Relaxed structures from a DFT study of interstitial Ti in SiC (P63mc)

They can include metastable forms and reference structures, such as a clean host or a free molecule. Learned potentials proposed many of the starting structures, and made any amorphous part.

A periodic cell (C200Si200Ti, charge +1, net moment 3 μB), relaxed in DD-r2SCAN (15.1% exact exchange):
401
Lattice="15.3472 0 0 -7.6736 13.291 0 0 0 20.0951" pbc="T T T"
Si 9.208 0 -0.002
Si 7.673 2.658 -0.002
Si 10.743 2.658 -0.002
Si 0 5.317 -0.001
Si 3.069 5.317 -0.001
Si 1.534 7.975 -0.001
C 0.002 0.002 1.876
C 3.067 0.002 1.876
C 6.138 0 1.884
C 9.208 0.001 1.886
C 12.278 0 1.884
C -1.535 2.659 1.884
C 1.534 2.659 1.883
C 4.604 2.659 1.884
C 7.674 2.658 1.886
C 10.742 2.658 1.886
C -3.069 5.317 1.884
C 0 5.317 1.885
C 3.069 5.317 1.885
C 6.138 5.317 1.884
C 9.208 5.318 1.884
C -4.602 7.976 1.876
C -1.535 7.975 1.883
C 1.534 7.975 1.885
C 4.603 7.975 1.883
C 7.671 7.976 1.876
C -6.139 10.633 1.878
C -3.07 10.63 1.876
C 0 10.632 1.884
C 3.069 10.632 1.884
C 6.139 10.63 1.876
Si 0.001 1.772 2.508
Si 3.068 1.772 2.508
Si 6.137 1.774 2.507
Si 9.208 1.772 2.511
Si 12.279 1.774 2.507
Si -1.534 4.431 2.511
Si 1.534 4.431 2.511
Si 4.603 4.431 2.511
Si 7.671 4.431 2.507
Si 10.745 4.431 2.507
Si -3.069 7.09 2.508
Si 0 7.089 2.511
Si 3.069 7.089 2.511
Si 6.138 7.09 2.508
Si 9.208 7.097 2.495
Si -4.605 9.747 2.503
Si -1.536 9.746 2.508
Si 1.534 9.746 2.511
Si 4.604 9.746 2.508
Si 7.674 9.747 2.503
Si -6.139 12.405 2.503
Si -3.077 12.401 2.495
Si 0 12.403 2.507
Si 3.069 12.403 2.507
Si 6.146 12.401 2.495
C 0 1.771 4.4
C 3.068 1.771 4.4
C 6.137 1.771 4.404
C 9.208 1.772 4.41
C 12.279 1.771 4.404
C -1.535 4.43 4.404
C 1.534 4.43 4.403
C 4.604 4.43 4.404
C 7.674 4.433 4.404
C 10.743 4.433 4.404
C -3.07 7.09 4.4
C 0 7.089 4.403
C 3.069 7.089 4.403
C 6.139 7.09 4.4
C 9.208 7.107 4.38
C -4.606 9.748 4.393
C -1.536 9.747 4.4
C 1.534 9.747 4.404
C 4.605 9.747 4.4
C 7.675 9.748 4.393
C -6.139 12.403 4.393
C -3.086 12.396 4.38
C -0.002 12.404 4.404
C 3.071 12.404 4.404
C 6.155 12.396 4.38
Si 9.208 0 5.02
Si -1.53 2.659 5.022
Si 1.534 2.659 5.021
Si 4.599 2.659 5.022
Si 7.673 2.658 5.02
Si 10.743 2.658 5.02
Si -3.067 5.32 5.022
Si 0.001 5.317 5.023
Si 3.068 5.317 5.023
Si 6.136 5.32 5.022
Si 9.208 5.346 4.975
Si -4.603 7.982 5.013
Si -1.535 7.975 5.021
Si 1.534 7.974 5.023
Si 4.604 7.975 5.021
Si 7.672 7.982 5.013
Si -6.139 10.633 5.015
Si -3.075 10.628 5.013
Si -0.002 10.629 5.022
Si 3.071 10.629 5.022
Si 6.144 10.628 5.013
Si -7.667 13.289 5.013
Si -4.611 13.289 5.013
Si -1.561 13.276 4.975
Si 4.63 13.276 4.975
C -1.529 2.656 6.909
C 1.534 2.658 6.907
C 4.598 2.656 6.909
C 7.665 2.663 6.927
C 10.751 2.663 6.927
C -3.069 5.323 6.909
C 0 5.317 6.908
C 3.069 5.317 6.908
C 6.138 5.323 6.909
C 9.208 5.428 6.853
C -4.601 7.991 6.9
C -1.536 7.975 6.907
C 1.534 7.974 6.908
C 4.605 7.975 6.907
C 7.67 7.991 6.9
C -6.139 10.633 6.901
C -3.082 10.622 6.9
C -0.005 10.629 6.909
C 3.074 10.629 6.909
C 6.151 10.622 6.9
C -1.631 13.236 6.853
C 4.7 13.236 6.853
C -7.658 13.286 6.9
C -4.62 13.286 6.9
C 1.534 13.282 6.927
Si 7.491 0.781 7.458
Si 10.925 0.781 7.458
Si 1.534 0.886 7.535
Si 4.559 0.885 7.537
Si 13.857 0.885 7.537
Si 0.005 3.547 7.538
Si 3.063 3.547 7.538
Si 6.122 3.554 7.547
Si 12.294 3.554 7.547
Si 9.208 3.756 7.458
Si -1.53 6.206 7.538
Si 1.534 6.203 7.538
Si 4.599 6.206 7.538
Si 7.652 6.242 7.537
Si 10.764 6.242 7.537
Si -3.07 8.861 7.535
Si -0.001 8.855 7.538
Si 3.07 8.855 7.538
Si 6.139 8.861 7.535
Si 9.208 8.868 7.535
Si -4.611 11.516 7.535
Si -1.558 11.481 7.537
Si 1.534 11.5 7.547
Si 4.627 11.481 7.537
Si 7.679 11.516 7.535
Ti 9.208 1.772 8.442
C 7.589 0.838 9.439
C 10.827 0.838 9.439
C 1.534 0.886 9.425
C 4.587 0.882 9.425
C 13.829 0.882 9.425
C 0.004 3.546 9.427
C 3.064 3.546 9.427
C 6.117 3.557 9.432
C 9.208 3.641 9.439
C 12.299 3.557 9.432
C -1.531 6.206 9.427
C 1.534 6.203 9.427
C 4.6 6.206 9.427
C 7.668 6.219 9.425
C 10.748 6.219 9.425
C -3.07 8.861 9.425
C -0.001 8.856 9.427
C 3.07 8.856 9.427
C 6.139 8.861 9.425
C 9.208 8.864 9.426
C -4.607 11.518 9.426
C -1.547 11.507 9.425
C 1.534 11.494 9.432
C 4.615 11.507 9.425
C 7.676 11.518 9.426
Si -1.52 2.656 10.053
Si 1.534 2.658 10.05
Si 4.589 2.656 10.053
Si 7.619 2.69 10.097
Si 10.797 2.69 10.097
Si -3.064 5.331 10.053
Si 0.002 5.318 10.05
Si 3.067 5.318 10.05
Si 6.133 5.331 10.053
Si 9.208 5.362 10.066
Si -4.603 7.986 10.052
Si -1.535 7.975 10.05
Si 1.534 7.973 10.05
Si 4.604 7.975 10.05
Si 7.672 7.986 10.052
Si -6.139 10.633 10.051
Si -3.078 10.626 10.052
Si -0.01 10.621 10.053
Si 3.079 10.621 10.053
Si 6.147 10.626 10.052
Si 1.534 13.229 10.097
Si -7.663 13.287 10.052
Si -4.615 13.287 10.052
Si -1.575 13.268 10.066
Si 4.643 13.268 10.066
C -1.532 2.657 11.934
C 1.534 2.658 11.933
C 4.601 2.657 11.934
C 7.67 2.66 11.949
C 10.746 2.66 11.949
C -3.07 5.32 11.934
C 0 5.317 11.933
C 3.069 5.317 11.933
C 6.139 5.32 11.934
C 9.208 5.33 11.943
C -4.605 7.978 11.935
C -1.536 7.975 11.933
C 1.534 7.975 11.933
C 4.604 7.975 11.933
C 7.674 7.978 11.935
C -6.139 10.633 11.934
C -3.073 10.632 11.935
C -0.003 10.632 11.934
C 3.072 10.632 11.934
C 6.141 10.632 11.935
C -7.671 13.289 11.935
C -4.607 13.289 11.935
C -1.546 13.285 11.943
C 1.534 13.288 11.949
C 4.615 13.285 11.943
Si 0.003 1.771 12.565
Si 3.066 1.771 12.565
Si 6.128 1.767 12.571
Si 9.208 1.772 12.564
Si 12.288 1.767 12.571
Si -1.534 4.431 12.563
Si 1.534 4.43 12.563
Si 4.602 4.431 12.563
Si 7.673 4.443 12.571
Si 10.743 4.443 12.571
Si -3.07 7.092 12.565
Si 0 7.089 12.563
Si 3.069 7.089 12.563
Si 6.139 7.092 12.565
Si 9.208 7.099 12.572
Si -4.606 9.748 12.566
Si -1.538 9.745 12.565
Si 1.534 9.745 12.563
Si 4.607 9.745 12.565
Si 7.675 9.748 12.566
Si -6.139 12.404 12.566
Si -3.079 12.4 12.572
Si -0.011 12.398 12.571
Si 3.079 12.398 12.571
Si 6.148 12.4 12.572
C 0 1.772 14.453
C 3.069 1.772 14.453
C 6.137 1.771 14.455
C 9.208 1.772 14.451
C 12.279 1.771 14.455
C -1.535 4.43 14.451
C 1.534 4.431 14.451
C 4.604 4.43 14.451
C 7.673 4.432 14.455
C 10.743 4.432 14.455
C -3.07 7.089 14.453
C 0 7.089 14.451
C 3.069 7.089 14.451
C 6.139 7.089 14.453
C 9.208 7.092 14.457
C -4.605 9.747 14.453
C -1.536 9.747 14.453
C 1.534 9.747 14.451
C 4.605 9.747 14.453
C 7.674 9.747 14.453
C -6.139 12.405 14.453
C -3.072 12.404 14.457
C -0.002 12.404 14.455
C 3.071 12.404 14.455
C 6.141 12.404 14.457
Si 0.001 0 15.076
Si 3.068 0 15.076
Si 6.136 -0.001 15.076
Si 9.208 0 15.075
Si 12.28 -0.001 15.076
Si -1.533 2.659 15.075
Si 1.534 2.659 15.073
Si 4.602 2.659 15.075
Si 7.673 2.659 15.075
Si 10.743 2.659 15.075
Si -3.068 5.318 15.075
Si 0 5.317 15.073
Si 3.069 5.317 15.073
Si 6.137 5.318 15.075
Si 9.208 5.319 15.077
Si -4.604 7.976 15.076
Si -1.534 7.975 15.073
Si 1.534 7.974 15.073
Si 4.603 7.975 15.073
Si 7.673 7.976 15.076
Si -6.139 10.633 15.074
Si -3.071 10.632 15.076
Si -0.001 10.631 15.075
Si 3.07 10.631 15.075
Si 6.139 10.632 15.076
C 0 0.001 16.957
C 3.069 0.001 16.957
C 6.138 0 16.958
C 9.208 0 16.957
C 12.278 0 16.958
C -1.535 2.659 16.957
C 1.534 2.659 16.956
C 4.604 2.659 16.957
C 7.673 2.658 16.957
C 10.743 2.658 16.957
C -3.069 5.317 16.957
C 0 5.317 16.956
C 3.069 5.317 16.956
C 6.138 5.317 16.957
C 9.208 5.317 16.958
C -4.604 7.975 16.957
C -1.534 7.974 16.956
C 1.534 7.975 16.956
C 4.603 7.974 16.956
C 7.673 7.975 16.957
C -6.139 10.633 16.956
C -3.069 10.633 16.957
C 0 10.633 16.957
C 3.069 10.633 16.957
C 6.138 10.633 16.957
Si 1.534 0.888 17.583
Si 4.604 0.887 17.584
Si 7.673 0.886 17.585
Si 10.743 0.886 17.585
Si 13.812 0.887 17.584
Si 0 3.545 17.584
Si 3.069 3.545 17.584
Si 6.138 3.545 17.585
Si 9.208 3.545 17.585
Si 12.278 3.545 17.585
Si -1.534 6.203 17.584
Si 1.534 6.203 17.584
Si 4.603 6.203 17.584
Si 7.673 6.203 17.584
Si 10.743 6.203 17.584
Si -3.069 8.86 17.583
Si 0 8.86 17.584
Si 3.069 8.86 17.584
Si 6.138 8.86 17.583
Si 9.208 8.861 17.583
Si -4.604 11.519 17.583
Si -1.535 11.519 17.584
Si 1.534 11.519 17.585
Si 4.604 11.519 17.584
Si 7.673 11.519 17.583
C 1.534 0.888 19.471
C 4.604 0.887 19.474
C 7.674 0.886 19.475
C 10.742 0.886 19.475
C 13.812 0.887 19.474
C 0 3.545 19.474
C 3.069 3.545 19.474
C 6.139 3.544 19.475
C 9.208 3.544 19.475
C 12.277 3.544 19.475
C -1.535 6.202 19.474
C 1.534 6.203 19.475
C 4.604 6.202 19.474
C 7.673 6.202 19.474
C 10.743 6.202 19.474
C -3.068 8.86 19.471
C 0 8.861 19.474
C 3.069 8.861 19.474
C 6.137 8.86 19.471
C 9.208 8.861 19.472
C -4.604 11.519 19.472
C -1.534 11.519 19.474
C 1.534 11.519 19.475
C 4.603 11.519 19.474
C 7.673 11.519 19.472
Si 0.001 0.001 20.089
Si 3.068 0.001 20.089
Si 6.138 0 20.092
Si 12.278 0 20.092
Si -1.535 2.659 20.093
Si 1.534 2.659 20.093
Si 4.603 2.659 20.093
Si -3.069 5.317 20.093
Si 6.138 5.317 20.093
Si 9.208 5.317 20.092
Si -4.603 7.975 20.089
Si -1.535 7.975 20.093
Si 4.603 7.975 20.093
Si 7.672 7.975 20.089
Si -6.139 10.633 20.089
Si -3.07 10.631 20.089
Si 0 10.632 20.093
Si 3.069 10.632 20.093
Si 6.138 10.631 20.089

A periodic cell (C200Si200Ti, net moment 2 μB), relaxed in DD-r2SCAN (15.1% exact exchange):
401
Lattice="15.3472 0 0 -7.6736 13.291 0 0 0 20.0951" pbc="T T T"
Si 6.14 0.001 -0.001
Si 9.208 0.001 0.001
Si 12.277 0.001 -0.001
Si -1.536 2.659 -0.001
Si 1.534 2.659 -0.001
Si 4.604 2.659 -0.001
Si 7.674 2.659 0.001
Si 10.742 2.658 0.001
Si -3.07 5.316 -0.001
Si -0.001 5.317 0
Si 3.069 5.317 0
Si 6.138 5.317 -0.001
Si 9.208 5.317 -0.001
Si -1.535 7.975 -0.001
Si 1.534 7.975 0
Si 4.603 7.975 -0.001
Si 0 10.633 0
Si 3.069 10.633 -0.001
C 0.003 0.002 1.877
C 3.069 0.003 1.877
C 6.139 0.001 1.885
C 9.209 0.002 1.887
C 12.279 0 1.885
C -1.535 2.659 1.885
C 1.535 2.66 1.883
C 4.604 2.66 1.885
C 7.675 2.659 1.887
C 10.741 2.658 1.887
C -3.07 5.316 1.885
C 0 5.317 1.885
C 3.069 5.317 1.885
C 6.138 5.318 1.884
C 9.209 5.318 1.885
C -4.601 7.977 1.877
C -1.534 7.975 1.883
C 1.535 7.975 1.885
C 4.604 7.975 1.883
C 7.672 7.977 1.876
C -6.138 10.634 1.878
C -3.068 10.632 1.877
C 0.001 10.633 1.885
C 3.07 10.633 1.884
C 6.139 10.631 1.876
Si 0 1.773 2.51
Si 3.069 1.774 2.51
Si 6.139 1.775 2.512
Si 9.208 1.772 2.52
Si 12.277 1.774 2.513
Si -1.535 4.431 2.514
Si 1.534 4.431 2.513
Si 4.604 4.432 2.514
Si 7.672 4.432 2.512
Si 10.744 4.43 2.513
Si -3.069 7.089 2.51
Si 0 7.089 2.513
Si 3.07 7.089 2.513
Si 6.139 7.09 2.51
Si 9.209 7.098 2.498
Si -4.603 9.749 2.505
Si -1.534 9.747 2.51
Si 1.535 9.747 2.514
Si 4.605 9.747 2.51
Si 7.675 9.748 2.505
Si -6.137 12.406 2.505
Si -3.074 12.403 2.5
Si 0.002 12.404 2.512
Si 3.07 12.404 2.512
Si 6.147 12.402 2.498
C 0.001 1.772 4.401
C 3.069 1.773 4.401
C 6.138 1.774 4.405
C 9.205 1.771 4.417
C 12.277 1.772 4.407
C -1.536 4.43 4.404
C 1.535 4.431 4.403
C 4.605 4.433 4.405
C 7.674 4.436 4.405
C 10.742 4.43 4.407
C -3.07 7.09 4.401
C 0 7.089 4.403
C 3.07 7.09 4.403
C 6.141 7.092 4.4
C 9.209 7.109 4.38
C -1.534 9.747 4.401
C 1.536 9.747 4.405
C 4.608 9.747 4.4
C 7.678 9.75 4.393
C -4.603 9.75 4.394
C -6.136 12.405 4.394
C -3.08 12.399 4.383
C 0.001 12.404 4.406
C 3.073 12.404 4.405
C 6.157 12.396 4.38
Si 3.067 0 5.017
Si -1.533 2.658 5.026
Si 1.534 2.659 5.024
Si 4.601 2.661 5.027
Si 7.673 2.663 5.034
Si 10.738 2.656 5.043
Si -3.069 5.319 5.026
Si 0 5.317 5.025
Si 3.069 5.318 5.026
Si 6.137 5.323 5.027
Si 9.21 5.347 4.983
Si -4.602 7.983 5.016
Si -1.535 7.975 5.024
Si 1.535 7.974 5.026
Si 4.605 7.976 5.024
Si 7.674 7.983 5.016
Si -6.136 10.635 5.017
Si -3.071 10.631 5.017
Si 0.001 10.63 5.027
Si 3.074 10.629 5.027
Si 6.146 10.63 5.016
Si -7.665 13.29 5.016
Si -1.553 13.281 4.985
Si 1.538 13.289 5.035
Si 4.631 13.278 4.983
C -1.529 2.656 6.91
C 1.534 2.659 6.908
C 4.599 2.661 6.912
C 7.658 2.685 6.932
C 10.745 2.659 6.94
C -3.069 5.323 6.91
C -0.001 5.317 6.909
C 3.067 5.318 6.909
C 6.133 5.331 6.911
C 9.21 5.432 6.853
C -4.599 7.995 6.899
C -1.535 7.975 6.908
C 1.535 7.973 6.909
C 4.606 7.976 6.907
C 7.672 7.995 6.9
C -6.135 10.636 6.902
C -3.076 10.628 6.901
C 0 10.628 6.912
C 3.079 10.622 6.911
C 6.155 10.622 6.9
C -1.61 13.248 6.858
C 4.706 13.234 6.853
C -7.653 13.286 6.899
C -4.612 13.289 6.901
C 1.55 13.266 6.933
Si 10.916 0.748 7.484
Si 7.514 0.797 7.492
Si 1.539 0.886 7.536
Si 4.573 0.889 7.539
Si 13.857 0.884 7.537
Si 0.001 3.545 7.539
Si 3.064 3.548 7.539
Si 12.283 3.548 7.547
Si 9.173 3.763 7.485
Si -1.534 6.204 7.539
Si 1.533 6.202 7.539
Si 4.598 6.209 7.539
Si 7.653 6.244 7.541
Si 10.762 6.242 7.537
Si -3.068 8.865 7.536
Si 0 8.855 7.539
Si 3.072 8.853 7.539
Si 6.141 8.862 7.536
Si 9.21 8.87 7.536
Si -4.605 11.519 7.536
Si -1.548 11.491 7.539
Si 4.63 11.481 7.541
Si 7.682 11.516 7.536
Si 6.126 3.562 7.552
Si 1.543 11.501 7.552
Ti 9.22 1.779 8.459
C 10.843 0.786 9.436
C 1.537 0.886 9.426
C 4.588 0.883 9.427
C 13.834 0.876 9.424
C -0.003 3.543 9.427
C 3.059 3.546 9.428
C 12.285 3.549 9.427
C 6.107 3.561 9.434
C 9.169 3.68 9.437
C -1.538 6.202 9.427
C 1.53 6.201 9.428
C 4.597 6.208 9.428
C 7.662 6.235 9.428
C 10.745 6.226 9.424
C -3.069 8.863 9.426
C -0.004 8.852 9.428
C 3.07 8.853 9.428
C 6.138 8.861 9.426
C 9.208 8.868 9.426
C -4.605 11.519 9.427
C -1.545 11.508 9.427
C 1.533 11.485 9.434
C 4.627 11.494 9.428
C 7.679 11.516 9.426
C 7.586 0.838 9.451
Si 1.53 2.658 10.049
Si 13.812 2.651 10.047
Si -0.004 5.315 10.048
Si 3.065 5.318 10.049
Si 12.271 5.32 10.047
Si -4.603 7.987 10.05
Si -1.538 7.972 10.048
Si 1.533 7.972 10.049
Si 4.604 7.975 10.049
Si -7.662 13.287 10.05
Si 3.062 -0.001 10.052
Si 4.587 2.658 10.051
Si 7.625 2.701 10.086
Si 10.758 2.667 10.051
Si 6.134 5.333 10.05
Si 9.201 5.365 10.065
Si 7.669 7.991 10.052
Si -6.137 10.634 10.05
Si -3.075 10.628 10.052
Si -0.009 10.62 10.05
Si 3.081 10.622 10.05
Si 6.15 10.622 10.052
Si 1.548 13.231 10.084
Si -1.566 13.274 10.067
Si 4.643 13.261 10.065
C 1.531 2.657 11.933
C 4.598 2.657 11.934
C 7.665 2.663 11.946
C 10.738 2.656 11.926
C 13.81 2.654 11.93
C -0.004 5.315 11.932
C 3.067 5.317 11.933
C 6.136 5.322 11.934
C 9.203 5.336 11.945
C 12.273 5.318 11.93
C -4.606 7.979 11.935
C -1.538 7.973 11.933
C 1.533 7.974 11.933
C 4.604 7.975 11.934
C 7.673 7.982 11.937
C -6.138 10.634 11.935
C -3.073 10.632 11.936
C -0.004 10.629 11.934
C 3.073 10.629 11.934
C 6.144 10.63 11.937
C -7.671 13.288 11.935
C -4.608 13.289 11.936
C -1.55 13.283 11.947
C 1.534 13.283 11.945
C 4.618 13.278 11.945
Si 9.205 1.771 12.546
Si -0.003 1.77 12.561
Si 3.065 1.771 12.562
Si 6.129 1.768 12.565
Si 12.278 1.765 12.554
Si -1.54 4.428 12.557
Si 1.532 4.43 12.56
Si 4.602 4.432 12.56
Si 7.672 4.443 12.565
Si 10.736 4.435 12.554
Si -3.073 7.089 12.561
Si -0.003 7.087 12.56
Si 3.069 7.089 12.561
Si 6.139 7.093 12.563
Si 9.206 7.099 12.571
Si -4.606 9.748 12.564
Si -1.539 9.745 12.562
Si 1.534 9.746 12.56
Si 4.607 9.746 12.563
Si 7.675 9.748 12.565
Si -6.139 12.404 12.564
Si -3.079 12.4 12.571
Si -0.009 12.4 12.565
Si 3.079 12.398 12.564
Si 6.146 12.399 12.571
C 9.206 1.772 14.444
C 12.275 1.771 14.447
C -1.537 4.43 14.448
C 10.74 4.43 14.447
C -0.002 1.772 14.451
C 3.067 1.772 14.453
C 6.136 1.772 14.454
C 1.533 4.43 14.451
C 4.603 4.431 14.451
C 7.671 4.432 14.454
C -3.072 7.088 14.451
C -0.002 7.088 14.45
C 3.068 7.089 14.451
C 6.138 7.09 14.453
C 9.207 7.093 14.458
C -4.605 9.747 14.454
C -1.537 9.746 14.453
C 1.534 9.747 14.451
C 4.604 9.747 14.453
C 7.674 9.748 14.455
C -6.14 12.405 14.454
C -3.074 12.403 14.459
C -0.003 12.404 14.454
C 3.069 12.404 14.453
C 6.141 12.403 14.458
Si 0 0 15.074
Si 3.067 0 15.075
Si 6.136 -0.001 15.074
Si 9.207 0.001 15.069
Si 12.278 0 15.071
Si 1.532 2.658 15.071
Si 4.602 2.659 15.072
Si 7.673 2.658 15.069
Si 10.74 2.657 15.067
Si 13.809 2.657 15.069
Si -0.003 5.316 15.07
Si 3.068 5.317 15.071
Si 6.137 5.318 15.073
Si 9.207 5.318 15.071
Si 12.275 5.315 15.069
Si -4.605 7.976 15.074
Si -1.536 7.974 15.071
Si 1.533 7.974 15.071
Si 4.603 7.975 15.072
Si 7.672 7.976 15.075
Si -6.139 10.633 15.074
Si -3.071 10.632 15.075
Si -0.001 10.632 15.072
Si 3.069 10.632 15.072
Si 6.139 10.632 15.075
C 0 0.001 16.957
C 3.069 0.001 16.958
C 6.138 0 16.958
C 9.207 0.001 16.955
C 12.277 0.001 16.956
C 1.533 2.659 16.956
C 4.603 2.659 16.957
C 7.673 2.658 16.955
C 10.741 2.658 16.954
C 13.811 2.658 16.955
C -0.002 5.316 16.955
C 3.068 5.317 16.956
C 6.137 5.317 16.957
C 9.208 5.316 16.956
C 12.276 5.316 16.955
C -4.604 7.975 16.957
C -1.535 7.974 16.956
C 1.534 7.974 16.956
C 4.602 7.974 16.956
C 7.672 7.975 16.958
C -6.139 10.633 16.957
C -3.069 10.633 16.958
C -0.001 10.633 16.957
C 3.068 10.633 16.957
C 6.138 10.633 16.958
Si 1.534 0.888 17.583
Si 4.604 0.887 17.584
Si 7.673 0.887 17.584
Si 10.742 0.887 17.583
Si 13.811 0.887 17.583
Si -0.002 3.544 17.583
Si 3.068 3.545 17.584
Si 6.138 3.544 17.584
Si 9.208 3.544 17.583
Si 12.276 3.544 17.583
Si -1.536 6.202 17.583
Si 1.533 6.202 17.583
Si 4.603 6.203 17.584
Si 7.673 6.202 17.584
Si 10.742 6.202 17.583
Si -3.069 8.86 17.583
Si -0.001 8.86 17.584
Si 3.068 8.861 17.584
Si 6.137 8.86 17.583
Si 9.208 8.861 17.583
Si -4.604 11.519 17.584
Si -1.535 11.519 17.584
Si 1.534 11.52 17.584
Si 4.603 11.52 17.584
Si 7.673 11.519 17.583
C 1.535 0.888 19.472
C 4.605 0.887 19.474
C 7.674 0.887 19.475
C 10.742 0.887 19.475
C 13.812 0.887 19.474
C -0.001 3.545 19.474
C 3.069 3.545 19.475
C 6.139 3.545 19.475
C 9.208 3.544 19.475
C 12.276 3.544 19.475
C -1.535 6.202 19.474
C 1.534 6.203 19.475
C 4.603 6.203 19.475
C 7.673 6.202 19.474
C 10.743 6.202 19.474
C -3.068 8.861 19.472
C 0 8.861 19.474
C 3.068 8.861 19.475
C 6.137 8.86 19.471
C 9.208 8.861 19.472
C -4.604 11.52 19.472
C -1.534 11.52 19.474
C 1.535 11.52 19.475
C 4.603 11.52 19.474
C 7.673 11.52 19.472
Si 0.001 0.002 20.09
Si 3.069 0.002 20.09
Si -4.603 7.976 20.09
Si 7.672 7.976 20.09
Si -6.139 10.634 20.09
Si -3.069 10.632 20.09
Si 6.138 10.632 20.09
